Relaxed structures from a DFT study of Sb on Ga's site at the I2 stacking fault on (0001) in GaN (P63mc)

They can include metastable forms and reference structures, such as a clean host or a free molecule. Learned potentials proposed many of the starting structures, and made any amorphous part.

A guest at one site (Ga119N120Sb), relaxed in r2SCAN:
240
Lattice="9.551 -5.5143 0 0 11.0286 0 -1.5918 -0.9191 25.9299" pbc="T T T"
N 4.764 -2.753 1.939
N 7.951 -2.754 1.939
N -0.008 0.002 1.942
N 3.174 0 1.94
N 6.356 0 1.937
N 1.585 2.759 1.941
N 4.767 2.759 1.934
N 7.951 2.757 1.941
N -0.009 5.516 1.935
N 3.175 5.52 1.937
N 6.358 5.515 1.939
N 1.585 8.276 1.94
Ga 6.355 -3.672 2.57
Ga 1.583 -0.917 2.582
Ga 4.765 -0.917 2.581
Ga 7.95 -0.913 2.574
Ga -0.009 1.841 2.577
Ga 3.179 1.838 2.574
Ga 6.355 1.838 2.572
Ga 1.583 4.602 2.572
Ga 4.763 4.596 2.574
Ga 7.95 4.597 2.576
Ga -0.005 7.352 2.574
Ga 3.174 7.356 2.581
N 6.348 -3.668 4.516
N 1.576 -0.913 4.536
N 4.758 -0.915 4.533
N 7.945 -0.907 4.522
N -0.011 1.847 4.529
N 3.18 1.837 4.522
N 6.348 1.836 4.519
N 1.581 4.608 4.519
N 4.755 4.597 4.522
N 7.943 4.596 4.529
N -0.003 7.351 4.522
N 3.169 7.361 4.533
Ga 7.937 -2.745 5.148
Ga 7.947 2.742 5.141
Ga 1.596 2.771 5.141
Ga 6.343 5.523 5.147
Ga 4.76 -2.752 5.171
Ga -0.018 0.007 5.164
Ga 3.168 0.005 5.175
Ga 6.351 0.003 5.17
Ga 4.766 2.762 5.169
Ga -0.012 5.516 5.169
Ga 3.17 5.523 5.17
Ga 1.577 8.278 5.175
N 4.757 -2.749 7.123
N 7.926 -2.738 7.09
N -0.039 0.019 7.127
N 3.156 0.006 7.135
N 6.342 -0.001 7.122
N 7.945 2.72 7.078
N 1.614 2.783 7.078
N 4.768 2.766 7.122
N -0.014 5.512 7.122
N 3.169 5.532 7.122
N 6.331 5.528 7.09
N 1.57 8.288 7.135
Ga 0 1.903 7.676
Ga 7.9 4.558 7.676
Ga 6.354 -3.671 7.75
Ga 1.553 -0.899 7.759
Ga 4.752 -0.916 7.769
Ga 7.938 -0.912 7.764
Ga 3.175 1.85 7.76
Ga 6.351 1.834 7.764
Ga 1.584 4.606 7.764
Ga 4.756 4.605 7.764
Ga -0.017 7.35 7.76
Ga 3.167 7.366 7.769
N 0.064 2.099 9.576
N 7.762 4.405 9.576
N 6.363 -3.677 9.707
N 1.523 -0.882 9.748
N 4.734 -0.925 9.724
N 7.928 -0.896 9.72
N 3.183 1.849 9.717
N 6.321 1.791 9.718
N 4.737 4.606 9.72
N 1.607 4.654 9.718
N -0.012 7.344 9.717
N 3.165 7.387 9.724
Ga 4.769 -2.757 10.363
Ga 7.951 -2.73 10.352
Ga 3.17 0.024 10.38
Ga 6.33 -0.019 10.369
Ga 7.916 2.67 10.358
Ga 1.643 2.834 10.358
Ga 4.774 2.765 10.359
Ga -0.01 5.507 10.359
Ga 6.337 5.503 10.352
Ga 3.179 5.552 10.369
Ga 1.562 8.266 10.38
Sb -0.219 0.123 10.451
N 4.789 -2.767 12.319
N 7.977 -2.769 12.319
N 3.21 -0.005 12.329
N 6.378 -0.016 12.325
N 1.613 2.746 12.321
N 7.977 2.741 12.321
N 4.792 2.751 12.317
N 0.012 5.499 12.317
N 3.2 5.509 12.325
N 6.384 5.5 12.319
N 1.607 8.247 12.33
N 0.096 -0.057 12.613
Ga 7.975 -4.607 12.999
Ga 6.382 -1.853 12.968
Ga 3.197 -1.848 12.966
Ga 1.666 0.928 13.049
Ga 4.801 0.915 12.97
Ga 7.971 0.897 12.968
Ga 0.016 3.663 12.966
Ga 3.206 3.673 12.968
Ga 6.384 3.665 12.966
Ga 1.606 6.41 12.97
Ga 4.793 6.424 12.968
Ga 0.027 9.118 13.049
N 3.193 -1.846 14.92
N 6.376 -1.849 14.921
N 4.795 0.914 14.924
N 7.973 0.9 14.922
N 0.014 3.662 14.921
N 3.205 3.67 14.922
N 6.384 3.667 14.921
N 1.603 6.415 14.924
N 4.787 6.428 14.921
N 7.962 -4.599 14.951
N 1.635 0.929 14.988
N 0.011 9.145 14.988
Ga 6.373 -3.682 15.577
Ga 1.603 -0.928 15.579
Ga 4.786 -0.926 15.564
Ga 7.97 -0.936 15.565
Ga 0.014 1.828 15.579
Ga 3.22 1.843 15.597
Ga 6.388 1.828 15.567
Ga 1.608 4.579 15.567
Ga 4.793 4.591 15.565
Ga 7.972 4.584 15.579
Ga 0.012 7.315 15.596
Ga 3.192 7.343 15.564
N 6.373 -3.682 17.525
N 1.603 -0.928 17.529
N 4.784 -0.926 17.516
N 7.968 -0.93 17.516
N 0.009 1.831 17.528
N 3.204 1.836 17.539
N 6.381 1.83 17.518
N 1.604 4.584 17.518
N 4.787 4.589 17.516
N 7.968 4.587 17.528
N 0.01 7.332 17.539
N 3.192 7.344 17.516
Ga 7.967 -4.602 18.161
Ga 3.194 -1.847 18.159
Ga 6.375 -1.845 18.158
Ga 1.604 0.913 18.159
Ga 4.791 0.91 18.164
Ga 7.966 0.905 18.164
Ga 0.009 3.669 18.16
Ga 3.197 3.673 18.165
Ga 6.376 3.668 18.16
Ga 1.605 6.42 18.164
Ga 4.783 6.426 18.158
Ga 0.009 9.179 18.159
N 7.964 -4.601 20.11
N 3.19 -1.845 20.109
N 6.373 -1.843 20.108
N 1.598 0.914 20.11
N 4.783 0.912 20.112
N 7.963 0.911 20.112
N 0.005 3.672 20.109
N 3.19 3.673 20.113
N 6.372 3.67 20.109
N 1.6 6.426 20.112
N 4.78 6.427 20.108
N 0.005 9.184 20.109
Ga 6.372 -3.682 20.746
Ga 1.597 -0.925 20.744
Ga 4.781 -0.925 20.748
Ga 7.964 -0.926 20.749
Ga 0.005 1.833 20.745
Ga 3.19 1.833 20.746
Ga 6.373 1.833 20.75
Ga 1.597 4.589 20.749
Ga 4.781 4.591 20.749
Ga 7.964 4.589 20.746
Ga 0.005 7.346 20.745
Ga 3.19 7.347 20.748
N 6.368 -3.68 22.696
N 1.592 -0.923 22.695
N 4.776 -0.923 22.697
N 7.96 -0.923 22.697
N 0.001 1.835 22.695
N 3.185 1.835 22.696
N 6.368 1.835 22.698
N 1.592 4.592 22.698
N 4.777 4.593 22.698
N 7.96 4.592 22.696
N 0.001 7.349 22.695
N 3.185 7.349 22.697
Ga 7.96 -4.598 23.333
Ga 3.183 -1.841 23.333
Ga 6.367 -1.842 23.333
Ga 1.592 0.916 23.332
Ga 4.776 0.916 23.333
Ga 7.96 0.916 23.333
Ga 0 3.672 23.334
Ga 3.184 3.673 23.333
Ga 6.368 3.674 23.335
Ga 1.592 6.431 23.333
Ga 4.776 6.431 23.335
Ga 0 9.188 23.332
N 7.955 -4.596 25.283
N 3.179 -1.839 25.281
N 6.363 -1.839 25.282
N 1.587 0.917 25.282
N 4.772 0.918 25.282
N 7.956 0.919 25.283
N -0.004 3.675 25.283
N 3.18 3.676 25.282
N 6.364 3.676 25.284
N 1.587 6.434 25.282
N 4.771 6.433 25.284
N -0.004 9.19 25.282
Ga 6.363 -3.676 25.92
Ga 1.587 -0.92 25.92
Ga 4.77 -0.92 25.918
Ga 7.955 -0.92 25.917
Ga -0.004 1.837 25.92
Ga 3.179 1.838 25.916
Ga 6.363 1.837 25.921
Ga 1.588 4.596 25.918
Ga 4.771 4.594 25.92
Ga 7.955 4.595 25.921
Ga -0.004 7.353 25.92
Ga 3.178 7.353 25.92

A guest at one site (Ga119N120Sb), relaxed in r2SCAN:
240
Lattice="9.551 -5.5143 0 0 11.0286 0 -1.5918 -0.9191 25.9299" pbc="T T T"
N 4.783 -2.754 1.936
N 7.965 -2.754 1.943
N 0.007 0.003 1.944
N 3.192 0.002 1.941
N 6.375 0.006 1.939
N 1.599 2.761 1.941
N 4.786 2.762 1.941
N 7.965 2.762 1.943
N 0.008 5.517 1.936
N 3.194 5.515 1.939
N 6.376 5.515 1.943
N 1.599 8.272 1.943
Ga 6.371 -3.676 2.576
Ga 1.601 -0.917 2.579
Ga 4.787 -0.917 2.576
Ga 7.967 -0.912 2.574
Ga 0.008 1.842 2.579
Ga 3.195 1.843 2.572
Ga 6.376 1.843 2.583
Ga 1.6 4.602 2.576
Ga 4.785 4.598 2.583
Ga 7.968 4.598 2.584
Ga 0.004 7.353 2.576
Ga 3.195 7.353 2.574
N 6.37 -3.677 4.524
N 1.607 -0.917 4.531
N 4.795 -0.917 4.524
N 7.969 -0.905 4.521
N 0.01 1.848 4.531
N 3.202 1.847 4.518
N 6.381 1.847 4.535
N 1.605 4.609 4.524
N 4.792 4.6 4.535
N 7.974 4.602 4.538
N 0.002 7.352 4.524
N 3.202 7.352 4.521
Ga 7.954 -2.743 5.143
Ga 3.207 0.01 5.15
Ga 1.614 2.77 5.15
Ga 1.603 8.258 5.144
Ga 4.784 -2.751 5.171
Ga 0.017 0.008 5.166
Ga 6.38 0.009 5.173
Ga 4.79 2.764 5.174
Ga 7.973 2.764 5.177
Ga 0.011 5.517 5.171
Ga 3.199 5.518 5.173
Ga 6.382 5.52 5.177
N 4.782 -2.748 7.125
N 7.936 -2.73 7.08
N 0.038 0.02 7.129
N 3.219 0.015 7.092
N 6.381 0.019 7.124
N 1.624 2.778 7.092
N 4.793 2.766 7.125
N 7.98 2.775 7.137
N 0.013 5.513 7.125
N 3.208 5.515 7.124
N 6.394 5.521 7.137
N 1.605 8.235 7.08
Ga 1.649 -0.956 7.678
Ga -0.002 1.904 7.678
Ga 6.375 -3.664 7.762
Ga 4.794 -0.908 7.767
Ga 7.966 -0.907 7.766
Ga 3.196 1.844 7.752
Ga 6.383 1.853 7.771
Ga 1.612 4.603 7.767
Ga 4.798 4.599 7.771
Ga 7.997 4.616 7.761
Ga 3.199 7.35 7.766
Ga 0.016 7.35 7.762
N 1.787 -1.108 9.579
N -0.065 2.101 9.578
N 6.367 -3.665 9.719
N 4.813 -0.908 9.722
N 7.943 -0.859 9.72
N 3.187 1.838 9.709
N 6.384 1.874 9.726
N 1.622 4.619 9.722
N 4.816 4.59 9.726
N 0.011 7.344 9.719
N 3.229 7.306 9.72
N 8.027 4.633 9.75
Ga 4.776 -2.749 10.361
Ga 7.907 -2.68 10.36
Ga 3.213 -0.01 10.354
Ga 6.37 0.038 10.371
Ga 1.599 2.785 10.354
Ga 4.781 2.759 10.365
Ga 7.988 2.753 10.382
Ga 0.009 5.508 10.361
Ga 3.22 5.496 10.371
Ga 6.38 5.539 10.382
Ga 1.634 8.185 10.36
Sb 0.218 0.124 10.453
N 4.758 -2.764 12.319
N 7.937 -2.768 12.323
N 3.166 -0.014 12.322
N 6.35 -0.005 12.327
N 1.573 2.746 12.322
N 4.761 2.747 12.321
N 7.943 2.733 12.332
N -0.013 5.5 12.319
N 3.172 5.499 12.327
N 6.341 5.51 12.332
N 1.573 8.255 12.323
N -0.096 -0.058 12.615
Ga 3.166 -1.849 12.968
Ga 6.344 -1.841 12.97
Ga 1.575 0.907 13.001
Ga 4.757 0.91 12.97
Ga 7.944 0.895 12.972
Ga -0.017 3.663 12.968
Ga 3.168 3.662 12.97
Ga 6.353 3.666 12.968
Ga 1.579 6.412 12.97
Ga 4.749 6.43 12.972
Ga 7.884 -4.587 13.051
Ga -0.028 9.118 13.051
N 3.166 -1.847 14.923
N 6.345 -1.844 14.924
N 4.763 0.914 14.924
N 7.947 0.901 14.926
N -0.015 3.662 14.923
N 3.174 3.665 14.924
N 6.357 3.669 14.922
N 1.577 6.415 14.924
N 4.755 6.429 14.926
N 7.915 -4.585 14.99
N 1.588 0.915 14.953
N -0.012 9.145 14.99
Ga 6.33 -3.671 15.599
Ga 1.577 -0.93 15.581
Ga 4.757 -0.923 15.567
Ga 7.942 -0.935 15.569
Ga -0.015 1.829 15.581
Ga 3.177 1.832 15.579
Ga 6.358 1.829 15.566
Ga 1.58 4.578 15.567
Ga 4.764 4.589 15.566
Ga 7.947 4.586 15.581
Ga -0.013 7.315 15.599
Ga 3.162 7.343 15.569
N 6.346 -3.678 17.541
N 1.582 -0.927 17.53
N 4.763 -0.925 17.519
N 7.946 -0.93 17.52
N -0.01 1.831 17.53
N 3.177 1.832 17.527
N 6.358 1.83 17.518
N 1.582 4.584 17.519
N 4.766 4.589 17.518
N 7.947 4.587 17.531
N -0.011 7.332 17.542
N 3.169 7.344 17.52
Ga 7.946 -4.601 18.161
Ga 3.174 -1.846 18.162
Ga 6.353 -1.841 18.167
Ga 1.583 0.912 18.163
Ga 4.767 0.912 18.16
Ga 7.945 0.906 18.166
Ga -0.011 3.669 18.162
Ga 3.175 3.669 18.16
Ga 6.356 3.668 18.161
Ga 1.584 6.42 18.167
Ga 4.759 6.425 18.166
Ga -0.01 9.179 18.161
N 7.952 -4.6 20.112
N 3.178 -1.844 20.112
N 6.36 -1.841 20.115
N 1.586 0.914 20.112
N 4.77 0.913 20.11
N 7.95 0.912 20.114
N -0.007 3.672 20.112
N 3.177 3.671 20.11
N 6.36 3.67 20.111
N 1.587 6.426 20.115
N 4.767 6.427 20.114
N -0.006 9.184 20.112
Ga 6.36 -3.681 20.748
Ga 1.586 -0.925 20.748
Ga -0.006 1.833 20.748
Ga 3.178 1.833 20.747
Ga 6.36 1.833 20.75
Ga 4.769 4.589 20.75
Ga 7.953 4.59 20.747
Ga -0.006 7.346 20.748
Ga 4.769 -0.923 20.75
Ga 7.953 -0.925 20.752
Ga 1.586 4.589 20.75
Ga 3.177 7.347 20.752
N 6.365 -3.679 22.698
N 1.59 -0.922 22.698
N 4.773 -0.921 22.699
N 7.957 -0.922 22.7
N -0.002 1.835 22.698
N 3.182 1.835 22.697
N 6.365 1.836 22.699
N 1.59 4.592 22.699
N 4.774 4.592 22.699
N 7.957 4.592 22.697
N -0.002 7.349 22.698
N 3.182 7.35 22.7
Ga 7.958 -4.598 23.335
Ga 3.182 -1.84 23.335
Ga 6.365 -1.841 23.335
Ga 1.591 0.917 23.335
Ga 4.774 0.917 23.335
Ga 7.958 0.917 23.336
Ga -0.001 3.673 23.335
Ga 3.183 3.673 23.335
Ga 6.366 3.674 23.336
Ga 1.59 6.431 23.335
Ga 4.775 6.43 23.336
Ga -0.002 9.188 23.335
N 7.962 -4.595 25.285
N 3.187 -1.837 25.284
N 6.37 -1.839 25.285
N 1.595 0.919 25.285
N 4.779 0.92 25.284
N 7.962 0.92 25.285
N 0.004 3.676 25.284
N 3.188 3.676 25.284
N 6.371 3.677 25.285
N 1.594 6.433 25.285
N 4.779 6.432 25.285
N 0.003 9.19 25.285
Ga 3.187 -3.676 25.919
Ga 6.37 -3.676 25.923
Ga -1.589 -0.919 25.923
Ga 1.595 -0.919 25.921
Ga 4.779 -0.917 25.921
Ga 0.003 1.839 25.921
Ga 3.188 1.839 25.922
Ga 6.37 1.839 25.923
Ga -1.588 4.595 25.919
Ga 1.597 4.595 25.921
Ga 4.779 4.594 25.923
Ga 0.003 7.352 25.923

A guest at one site (Ga119N120Sb), relaxed in r2SCAN:
240
Lattice="9.551 -5.5143 0 0 11.0286 0 -1.5918 -0.9191 25.9299" pbc="T T T"
N 4.775 -2.767 1.934
N 7.962 -2.766 1.94
N 0 -0.009 1.942
N 3.185 -0.008 1.941
N 6.371 -0.011 1.937
N 1.589 2.748 1.94
N 4.776 2.748 1.934
N 7.958 2.748 1.939
N 0 5.502 1.939
N 3.18 5.504 1.937
N 6.366 5.507 1.941
N 1.593 8.262 1.939
Ga 6.368 -3.681 2.574
Ga 1.593 -0.929 2.577
Ga 4.779 -0.93 2.572
Ga 7.96 -0.93 2.581
Ga 0 1.828 2.582
Ga 3.183 1.833 2.574
Ga 6.364 1.826 2.573
Ga 1.591 4.584 2.581
Ga 4.772 4.584 2.572
Ga 7.958 4.586 2.576
Ga 0 7.339 2.57
Ga 3.187 7.341 2.574
N 6.368 -3.679 4.522
N 1.597 -0.934 4.529
N 4.784 -0.936 4.519
N 7.962 -0.937 4.533
N 0 1.821 4.536
N 3.183 1.835 4.522
N 6.361 1.819 4.522
N 1.589 4.577 4.533
N 4.767 4.579 4.519
N 7.954 4.58 4.529
N 0 7.331 4.516
N 3.19 7.333 4.522
Ga 3.2 -0.004 5.141
Ga 7.957 2.731 5.147
Ga 6.351 5.51 5.141
Ga 1.594 8.245 5.148
Ga 4.774 -2.769 5.169
Ga 7.96 -2.774 5.175
Ga 0 -0.02 5.164
Ga 6.37 -0.017 5.17
Ga 1.591 2.741 5.175
Ga 4.777 2.745 5.169
Ga 0 5.498 5.171
Ga 3.181 5.497 5.17
N 4.769 -2.769 7.122
N 7.965 -2.785 7.135
N 0 -0.044 7.127
N 3.22 0.006 7.078
N 6.378 -0.023 7.121
N 1.586 2.729 7.135
N 4.782 2.746 7.122
N 7.956 2.718 7.09
N 0 5.493 7.123
N 3.173 5.492 7.121
N 6.331 5.52 7.078
N 1.595 8.233 7.09
Ga 1.651 -0.952 7.676
Ga 7.9 4.562 7.676
Ga 6.359 -3.69 7.76
Ga 4.784 -0.932 7.764
Ga 7.966 -0.941 7.769
Ga 0 1.794 7.759
Ga 3.192 1.824 7.76
Ga 6.369 1.816 7.764
Ga 1.585 4.573 7.769
Ga 4.767 4.583 7.764
Ga 0 7.338 7.75
Ga 3.182 7.33 7.764
N 1.853 -0.995 9.576
N 7.698 4.519 9.576
N 6.356 -3.683 9.717
N 7.983 -0.953 9.724
N 4.837 -0.936 9.718
N 0 1.759 9.748
N 3.195 1.831 9.717
N 6.36 1.799 9.72
N 1.568 4.562 9.724
N 4.714 4.578 9.718
N 0 7.348 9.707
N 3.191 7.313 9.72
Ga 4.767 -2.763 10.359
Ga 7.942 -2.782 10.38
Ga 3.278 0.006 10.358
Ga 6.4 -0.023 10.369
Ga 1.609 2.733 10.38
Ga 7.937 2.736 10.352
Ga 4.784 2.752 10.359
Ga 0 5.508 10.363
Ga 3.151 5.491 10.369
Ga 6.273 5.52 10.358
Ga 1.614 8.25 10.352
Sb 0 -0.252 10.451
N 4.771 -2.74 12.317
N 7.948 -2.733 12.329
N 3.187 0.023 12.321
N 6.373 0.017 12.324
N 1.603 2.782 12.329
N 4.78 2.774 12.317
N 7.958 2.778 12.319
N 0 5.531 12.319
N 3.178 5.531 12.324
N 6.364 5.538 12.321
N 1.593 8.293 12.319
N 0 0.111 12.613
Ga 7.913 -4.536 13.049
Ga 3.182 -1.818 12.966
Ga 6.356 -1.814 12.97
Ga 4.786 0.94 12.968
Ga 7.962 0.938 12.968
Ga 1.638 0.979 13.049
Ga 0 3.693 12.966
Ga 3.195 3.7 12.97
Ga 6.369 3.696 12.966
Ga 1.589 6.453 12.968
Ga 4.765 6.454 12.968
Ga 0 9.21 12.999
N 3.181 -1.819 14.921
N 6.36 -1.819 14.924
N 4.783 0.94 14.922
N 7.963 0.932 14.921
N 0 3.688 14.92
N 3.191 3.695 14.924
N 6.37 3.695 14.921
N 1.588 6.446 14.921
N 4.768 6.454 14.922
N 7.927 -4.563 14.988
N 1.624 0.951 14.988
N 0 9.195 14.951
Ga 6.343 -3.647 15.596
Ga 1.593 -0.902 15.579
Ga 4.772 -0.897 15.567
Ga 7.957 -0.907 15.564
Ga 0 1.852 15.579
Ga 3.208 1.867 15.596
Ga 6.375 1.856 15.565
Ga 1.594 4.607 15.564
Ga 4.779 4.617 15.567
Ga 7.958 4.612 15.579
Ga 0 7.36 15.577
Ga 3.176 7.37 15.565
N 6.357 -3.657 17.539
N 1.592 -0.908 17.528
N 4.774 -0.903 17.518
N 7.958 -0.908 17.516
N 0 1.852 17.529
N 3.194 1.857 17.539
N 6.37 1.851 17.516
N 1.593 4.606 17.516
N 4.777 4.611 17.518
N 7.959 4.606 17.528
N 0 7.36 17.525
N 3.181 7.365 17.516
Ga 7.956 -4.582 18.159
Ga 3.184 -1.826 18.16
Ga 6.365 -1.82 18.164
Ga 1.595 0.933 18.159
Ga 4.782 0.932 18.165
Ga 7.959 0.929 18.158
Ga 0 3.689 18.159
Ga 3.186 3.694 18.164
Ga 6.367 3.688 18.16
Ga 1.592 6.443 18.158
Ga 4.769 6.446 18.164
Ga 0 9.2 18.161
N 7.958 -4.588 20.109
N 3.185 -1.831 20.109
N 6.367 -1.828 20.112
N 1.593 0.927 20.109
N 4.778 0.926 20.113
N 7.959 0.926 20.108
N 0 3.685 20.109
N 3.184 3.686 20.112
N 6.366 3.683 20.109
N 1.592 6.44 20.108
N 4.773 6.44 20.112
N 0 9.197 20.11
Ga 6.367 -3.669 20.745
Ga 1.592 -0.912 20.745
Ga 4.775 -0.912 20.749
Ga 7.96 -0.911 20.748
Ga 0 1.845 20.744
Ga 3.184 1.846 20.746
Ga 6.369 1.845 20.749
Ga 1.591 4.603 20.748
Ga 4.776 4.602 20.749
Ga 7.959 4.602 20.746
Ga 0 7.359 20.746
Ga 3.182 7.359 20.748
N 6.367 -3.674 22.695
N 1.592 -0.917 22.695
N 4.775 -0.917 22.697
N 7.959 -0.917 22.697
N 0 1.84 22.694
N 3.184 1.84 22.696
N 6.368 1.84 22.698
N 1.592 4.597 22.696
N 4.776 4.597 22.698
N 7.959 4.597 22.696
N 0 7.354 22.696
N 3.183 7.354 22.697
Ga 7.959 -4.594 23.332
Ga 3.183 -1.836 23.333
Ga 6.368 -1.837 23.333
Ga 1.591 0.921 23.332
Ga 4.776 0.921 23.333
Ga 7.96 0.92 23.334
Ga 0 3.677 23.332
Ga 3.184 3.678 23.333
Ga 6.368 3.678 23.335
Ga 1.591 6.435 23.333
Ga 4.776 6.435 23.333
Ga 0 9.192 23.333
N 7.959 -4.599 25.282
N 3.183 -1.841 25.283
N 6.368 -1.843 25.282
N 1.591 0.916 25.282
N 4.776 0.915 25.282
N 7.959 0.915 25.284
N -0.001 3.672 25.281
N 3.184 3.673 25.282
N 6.368 3.673 25.284
N 1.591 6.429 25.282
N 4.777 6.43 25.283
N 0 9.187 25.283
Ga 6.369 -3.68 25.92
Ga 1.592 -0.922 25.92
Ga 4.777 -0.924 25.918
Ga -0.001 1.834 25.92
Ga 3.184 1.834 25.916
Ga 6.367 1.834 25.92
Ga -1.592 4.589 25.92
Ga 1.59 4.59 25.918
Ga 4.775 4.592 25.921
Ga 0.001 7.349 25.92
Ga 3.184 7.348 25.917
Ga -1.592 10.106 25.921
